Relaxed structures: Pm-3m Ti3AlC(110) on I-42d CuGaS2(110)

3 cells of Ti3AlC(110) on 2 of CuGaS2(110), with [1-11] along [1-10]; the film is strained by +4.1% and +2.6% in the plane and −2.2% along its normal. The learned potential PET-MAD placed the film on the substrate, for up to three pairs of terminations. DFT then relaxed up to 6 Å on each side of the interface, with the rest of the substrate held and the rest of the film rigid, and the same atoms of each slab alone.

The interface (12 Al, 12 C, 24 Cu, 24 Ga, 48 S and 36 Ti atoms), relaxed in r2SCAN+rVV10:
156
Lattice="4.3727 6.0972 0 -8.5019 6.0972 0 0 0 46.08" pbc="T T F"
S -3.189 2.337 6.811
S -5.254 8.434 6.811
S -7.486 5.406 7.136
S -1.048 5.406 7.136
Cu -1.369 3.237 7.665
Ga -5.573 6.471 7.656
Ga 0.864 6.471 7.656
Cu -3.434 9.334 7.665
Cu -6.149 8.968 8.833
Cu 0.289 8.968 8.833
S 0.088 2.283 9.044
S -4.242 5.25 9.011
S 2.195 5.25 9.011
Ga -2.126 6.092 9.008
Ga 4.312 6.092 9.008
S -1.976 8.38 9.044
S -3.174 2.287 10.877
Ga -1.013 3.061 10.887
S -7.455 5.346 10.895
S -1.018 5.346 10.895
Cu -5.294 6.093 10.873
Cu 1.143 6.093 10.873
S -5.239 8.384 10.877
Ga -3.078 9.158 10.887
Cu 0 0 12.763
S 0.029 2.285 12.765
Ga -4.251 3.049 12.763
Ga 2.186 3.049 12.763
S -4.22 5.337 12.762
S 2.218 5.337 12.762
Cu -2.065 6.097 12.763
S -2.035 8.382 12.765
S -3.187 2.288 14.641
Cu -1.032 3.049 14.639
S -1.003 5.334 14.638
Ga -5.283 6.097 14.639
Ga 1.154 6.097 14.639
S -5.252 8.385 14.641
Cu -3.097 9.146 14.639
S -3.067 11.431 14.638
Ga 0 0 16.515
S 0.031 2.288 16.513
Cu -4.251 3.049 16.515
Cu 2.186 3.049 16.515
S -4.221 5.334 16.517
S 2.216 5.334 16.517
Ga -2.065 6.097 16.515
S -2.033 8.385 16.513
Ga -1.032 3.049 18.391
S -7.438 5.337 18.393
S -1.001 5.337 18.393
Cu -5.283 6.097 18.391
Cu 1.154 6.097 18.391
S -5.254 8.382 18.389
S 1.183 8.382 18.389
Ga -3.097 9.146 18.391
Cu 0 0 20.267
S 0.029 2.285 20.268
Ga -4.251 3.049 20.267
Ga 2.186 3.049 20.267
S -4.22 5.337 20.265
S 2.218 5.337 20.265
Cu -2.065 6.097 20.267
S -2.035 8.382 20.268
S -3.187 2.288 22.144
Cu -1.032 3.049 22.142
S -1.003 5.334 22.141
Ga -5.283 6.097 22.142
Ga 1.154 6.097 22.142
S -5.252 8.385 22.144
Cu -3.097 9.146 22.142
S -3.067 11.431 22.141
S 0.071 2.283 23.933
Cu -4.249 3.068 24.011
Cu 2.185 3.094 23.997
S -4.17 5.336 23.964
Ga 4.328 6.095 24.013
S -2.01 8.4 24.003
S 2.17 5.368 24.097
Ga -1.999 6.119 24.063
Cu -5.388 6.295 25.639
Ga -1.126 3.072 25.68
S 1.154 8.318 25.841
S -7.472 5.36 25.89
S -5.276 8.524 25.929
Ga -3.107 9.139 25.862
S -1.014 5.328 26.008
Cu 1.157 6.058 26.292
S -4.324 5.186 27.335
S -0.072 2.18 27.526
S -2.301 8.559 27.941
Ga -3.528 2.835 28.086
Ga -5.324 7.353 28.114
Cu -7.553 6.199 28.165
S 2.058 5.015 28.281
Cu -1.359 3.852 28.721
Ti -2.998 5.972 29.109
Ti 2.79 7.197 29.078
Ti -4.315 9.723 29.126
Ti -5.631 4.457 29.233
Ti 0.074 6.517 29.329
Ti 1.296 2.89 29.36
Ti -3.423 3.167 30.631
C -4.194 5.194 30.585
Al -7.802 6.096 30.616
Ti -5.01 7.198 30.73
C 1.515 7.191 30.689
C -5.589 9.239 30.679
Al -1.958 8.209 30.823
Al -0.58 4.284 30.902
Ti 2.219 5.15 30.875
Ti -1.311 1.621 32.027
Ti -5.553 4.629 32.126
Ti -2.772 5.785 32.071
Ti -4.085 9.713 32.082
Ti 1.557 2.674 32.212
Ti 0.158 6.773 32.216
Al -3.484 3.163 33.547
Ti -7.738 6.196 33.544
C 0.036 2.12 33.563
Ti -0.612 4.182 33.629
Al 2.248 5.189 33.611
C -1.344 6.2 33.579
Al -4.888 7.201 33.564
C -2.699 10.264 33.557
Ti -2.003 8.238 33.658
Ti -1.401 1.617 35.014
Ti 1.479 2.635 35.012
Ti -5.647 4.667 35.012
Ti -2.777 5.681 35.014
Ti 0.102 6.7 35.012
Ti -4.154 9.746 35.014
Ti -3.524 3.145 36.383
C -4.215 5.177 36.446
Ti 2.225 5.178 36.383
Ti -4.9 7.21 36.383
C 1.534 7.21 36.446
C -5.591 9.242 36.446
Al -0.651 4.163 36.475
Al -7.776 6.195 36.475
Al -2.027 8.227 36.475
Ti -1.448 1.596 37.982
Ti 1.523 2.658 37.983
Ti -5.602 4.691 37.983
Ti -2.825 5.661 37.982
Ti 0.147 6.723 37.983
Ti -4.201 9.726 37.982
Al -3.526 3.146 39.145
Al 2.223 5.179 39.145
Al -4.902 7.211 39.145
C 0.033 2.132 39.243
C -1.343 6.197 39.243
C -2.72 10.262 39.243
Ti -0.654 4.163 39.342
Ti -7.78 6.196 39.342
Ti -2.031 8.228 39.342

The strained slab of Pm-3m Ti3AlC(110) alone (12 Al, 12 C and 36 Ti atoms), relaxed in r2SCAN+rVV10:
60
Lattice="4.3727 6.0972 0 -8.5019 6.0972 0 0 0 23.04" pbc="T T F"
Ti -1.393 1.676 6.553
Ti 1.458 2.633 6.557
Ti -5.668 4.665 6.557
Ti -2.77 5.741 6.553
Ti 0.081 6.698 6.557
Ti -4.146 9.806 6.553
Al -0.654 4.187 7.785
C -4.217 5.203 7.797
Al -7.78 6.22 7.785
C 1.532 7.236 7.797
Al -2.031 8.252 7.785
C -5.593 9.268 7.797
Ti -3.528 3.171 7.942
Ti 2.221 5.204 7.942
Ti -4.905 7.236 7.942
Ti -1.404 1.653 9.275
Ti 1.476 2.659 9.279
Ti -5.649 4.691 9.279
Ti -2.78 5.718 9.275
Ti 0.1 6.723 9.279
Ti -4.157 9.783 9.275
C 0.034 2.155 10.734
Al -3.528 3.171 10.719
Al 2.221 5.204 10.719
C -1.343 6.22 10.734
Al -4.905 7.236 10.719
C -2.719 10.285 10.734
Ti -0.654 4.187 10.757
Ti -7.779 6.22 10.757
Ti -2.03 8.252 10.757
Ti -1.406 1.645 12.171
Ti 1.474 2.663 12.17
Ti -5.651 4.695 12.17
Ti -2.782 5.709 12.171
Ti 0.098 6.728 12.17
Ti -4.159 9.774 12.171
Ti -3.528 3.173 13.541
Ti 2.221 5.206 13.541
Ti -4.905 7.238 13.541
Al -0.655 4.191 13.632
C -4.219 5.205 13.604
Al -7.781 6.223 13.632
C 1.53 7.238 13.604
Al -2.032 8.255 13.632
C -5.596 9.27 13.604
Ti -1.453 1.624 15.139
Ti 1.519 2.686 15.141
Ti -5.606 4.719 15.141
Ti -2.829 5.689 15.139
Ti 0.143 6.751 15.141
Ti -4.206 9.754 15.139
Al -3.53 3.174 16.303
Al 2.219 5.207 16.303
Al -4.907 7.239 16.303
C 0.029 2.16 16.4
C -1.348 6.225 16.4
C -2.724 10.29 16.4
Ti -0.659 4.191 16.5
Ti -7.784 6.224 16.5
Ti -2.035 8.256 16.5

The interface (12 Al, 12 C, 24 Cu, 24 Ga, 48 S and 36 Ti atoms), relaxed in r2SCAN+rVV10:
156
Lattice="4.3727 6.0972 0 -8.5019 6.0972 0 0 0 48" pbc="T T F"
S -3.189 2.337 7.344
S -5.254 8.434 7.344
S -7.486 5.406 7.668
S -1.048 5.406 7.668
Cu -1.369 3.237 8.197
Ga -5.573 6.471 8.188
Ga 0.864 6.471 8.188
Cu -3.434 9.334 8.197
Cu -6.149 8.968 9.365
Cu 0.289 8.968 9.365
S -4.242 5.25 9.543
S 2.195 5.25 9.543
Ga -2.126 6.092 9.541
Ga 4.312 6.092 9.541
S 0.088 2.283 9.576
S -1.976 8.38 9.576
S -3.174 2.287 11.409
Ga -1.013 3.061 11.42
S -7.455 5.346 11.427
S -1.018 5.346 11.427
Cu -5.294 6.093 11.405
Cu 1.143 6.093 11.405
S -5.239 8.384 11.409
Ga -3.078 9.158 11.42
Cu 0 0 13.296
S 0.029 2.285 13.297
Ga -4.251 3.049 13.296
Ga 2.186 3.049 13.296
S -4.22 5.337 13.294
S 2.218 5.337 13.294
Cu -2.065 6.097 13.296
S -2.035 8.382 13.297
S -3.187 2.288 15.173
Cu -1.032 3.049 15.171
S -1.003 5.334 15.17
Ga -5.283 6.097 15.171
Ga 1.154 6.097 15.171
S -5.252 8.385 15.173
Cu -3.097 9.146 15.171
S -3.067 11.431 15.17
Ga 0 0 17.047
S 0.031 2.288 17.046
Cu -4.251 3.049 17.047
Cu 2.186 3.049 17.047
S -4.221 5.334 17.049
S 2.216 5.334 17.049
Ga -2.065 6.097 17.047
S -2.033 8.385 17.046
Ga -1.032 3.049 18.923
S -7.438 5.337 18.925
S -1.001 5.337 18.925
Cu -5.283 6.097 18.923
Cu 1.154 6.097 18.923
S -5.254 8.382 18.921
S 1.183 8.382 18.921
Ga -3.097 9.146 18.923
Cu 0 0 20.799
S 0.029 2.285 20.8
Ga -4.251 3.049 20.799
Ga 2.186 3.049 20.799
S -4.22 5.337 20.797
S 2.218 5.337 20.797
Cu -2.065 6.097 20.799
S -2.035 8.382 20.8
S -3.187 2.288 22.676
Cu -1.032 3.049 22.675
S -1.003 5.334 22.673
Ga -5.283 6.097 22.675
Ga 1.154 6.097 22.675
S -5.252 8.385 22.676
Cu -3.097 9.146 22.675
S -3.067 11.431 22.673
Ga -0.039 0.041 24.457
S 0.059 2.321 24.498
Ga -2.034 6.167 24.545
S -1.979 8.436 24.548
Cu 2.209 3.09 24.561
S -4.179 5.367 24.586
S 2.197 5.377 24.586
Cu -4.16 3.045 24.661
S -7.353 5.339 26.215
Ga -1.121 3.102 26.31
S -0.863 5.377 26.364
Cu -5.257 6.286 26.388
Cu 1.285 6.306 26.528
S -5.239 8.548 26.481
Ga -3.042 9.113 26.472
S -3.219 2.457 26.662
Cu -0.279 0.472 27.323
S 0.23 2.606 28.135
S -2.041 8.19 28.337
Cu -1.708 5.857 28.398
S -5.106 5.412 28.493
S 2.466 5.662 28.518
Ga -5.999 9.195 28.651
Ga -3.318 3.982 29.45
Ti -3.689 6.954 29.634
Ti 0.633 7.014 29.655
Ti 0.226 0.836 29.783
Ti -5.882 5.332 30.788
C 0.522 5.398 30.92
Ti 2.697 5.281 30.963
Ti -1.548 5.41 30.971
C -3.619 11.42 30.954
C -3.698 5.42 31.059
Al -5.852 8.258 31.101
Al -1.542 8.289 31.131
Al -1.704 2.19 31.186
Ti -3.808 3.728 32.268
Ti 0.554 3.794 32.273
Ti -3.638 9.869 32.311
Ti 0.512 0.769 32.488
Ti 0.581 6.847 32.516
Ti -3.758 6.915 32.484
Al -5.876 5.389 33.842
Al 2.704 5.393 33.843
Ti -1.642 2.365 33.941
C 0.506 2.379 33.856
Al -1.587 5.404 33.871
Ti -1.553 8.434 33.938
Ti -5.844 8.486 33.903
C -3.696 8.466 33.879
C 0.588 8.467 33.879
Ti 0.495 0.867 35.319
Ti -3.756 3.919 35.317
Ti 0.535 3.919 35.317
Ti -3.715 6.964 35.319
Ti 0.576 6.964 35.319
Ti -3.675 10.016 35.317
Ti -5.883 5.406 36.699
Ti -1.591 5.406 36.699
Ti 2.7 5.406 36.699
Al -1.628 2.317 36.761
C -3.736 5.433 36.753
C 0.555 5.433 36.753
Al -5.838 8.415 36.761
Al -1.546 8.415 36.761
C -3.655 11.53 36.753
Ti -3.757 3.812 38.076
Ti 0.535 3.812 38.076
Ti -3.676 9.909 38.076
Ti 0.487 0.697 38.367
Ti -3.724 6.794 38.367
Ti 0.568 6.794 38.367
Al -5.89 5.252 39.493
Al -1.599 5.252 39.493
Al 2.693 5.252 39.493
Ti -1.628 2.325 39.578
Ti -5.839 8.422 39.578
Ti -1.547 8.422 39.578
C 0.515 2.338 39.708
C -3.696 8.436 39.708
C 0.596 8.436 39.708
Ti -3.757 4.019 40.703
Ti 0.535 4.019 40.703
Ti -3.675 10.116 40.703

The strained slab of Pm-3m Ti3AlC(110) alone (12 Al, 12 C and 36 Ti atoms), relaxed in r2SCAN+rVV10:
60
Lattice="4.3727 6.0972 0 -8.5019 6.0972 0 0 0 24" pbc="T T F"
Ti 0.53 1.044 6.567
Ti -3.68 7.141 6.567
Ti 0.611 7.142 6.567
C -3.699 5.445 7.519
C 0.593 5.445 7.519
C -3.617 11.542 7.519
Ti -5.843 5.494 7.716
Ti -1.551 5.493 7.716
Ti 2.74 5.494 7.716
Al -1.606 2.267 7.821
Al -5.817 8.364 7.821
Al -1.525 8.364 7.821
Ti -3.726 3.849 8.915
Ti 0.566 3.849 8.915
Ti -3.645 9.946 8.915
Ti 0.525 0.825 9.209
Ti -3.686 6.922 9.209
Ti 0.606 6.922 9.209
C 0.549 2.483 10.545
Al -5.846 5.47 10.534
Al -1.554 5.47 10.534
Al 2.737 5.47 10.534
C -3.661 8.58 10.545
C 0.63 8.58 10.545
Ti -1.597 2.457 10.615
Ti -5.808 8.554 10.615
Ti -1.516 8.554 10.615
Ti 0.53 0.974 12
Ti -3.722 4.026 11.999
Ti 0.57 4.026 11.999
Ti -3.68 7.072 12
Ti 0.611 7.072 12
Ti -3.641 10.123 11.999
Al -1.593 2.425 13.443
Ti -5.848 5.513 13.381
C -3.702 5.54 13.435
Ti -1.557 5.513 13.381
C 0.59 5.54 13.435
Ti 2.735 5.513 13.381
Al -5.803 8.522 13.443
Al -1.512 8.522 13.443
C -3.621 11.638 13.435
Ti -3.722 3.919 14.758
Ti 0.569 3.919 14.758
Ti -3.641 10.016 14.758
Ti 0.521 0.804 15.049
Ti -3.689 6.901 15.049
Ti 0.603 6.901 15.049
Al -5.856 5.359 16.174
Al -1.564 5.359 16.174
Al 2.727 5.359 16.174
Ti -1.594 2.432 16.259
Ti -5.804 8.529 16.259
Ti -1.513 8.529 16.259
C 0.549 2.446 16.39
C -3.661 8.543 16.39
C 0.63 8.543 16.39
Ti -3.722 4.126 17.385
Ti 0.569 4.126 17.385
Ti -3.641 10.223 17.385
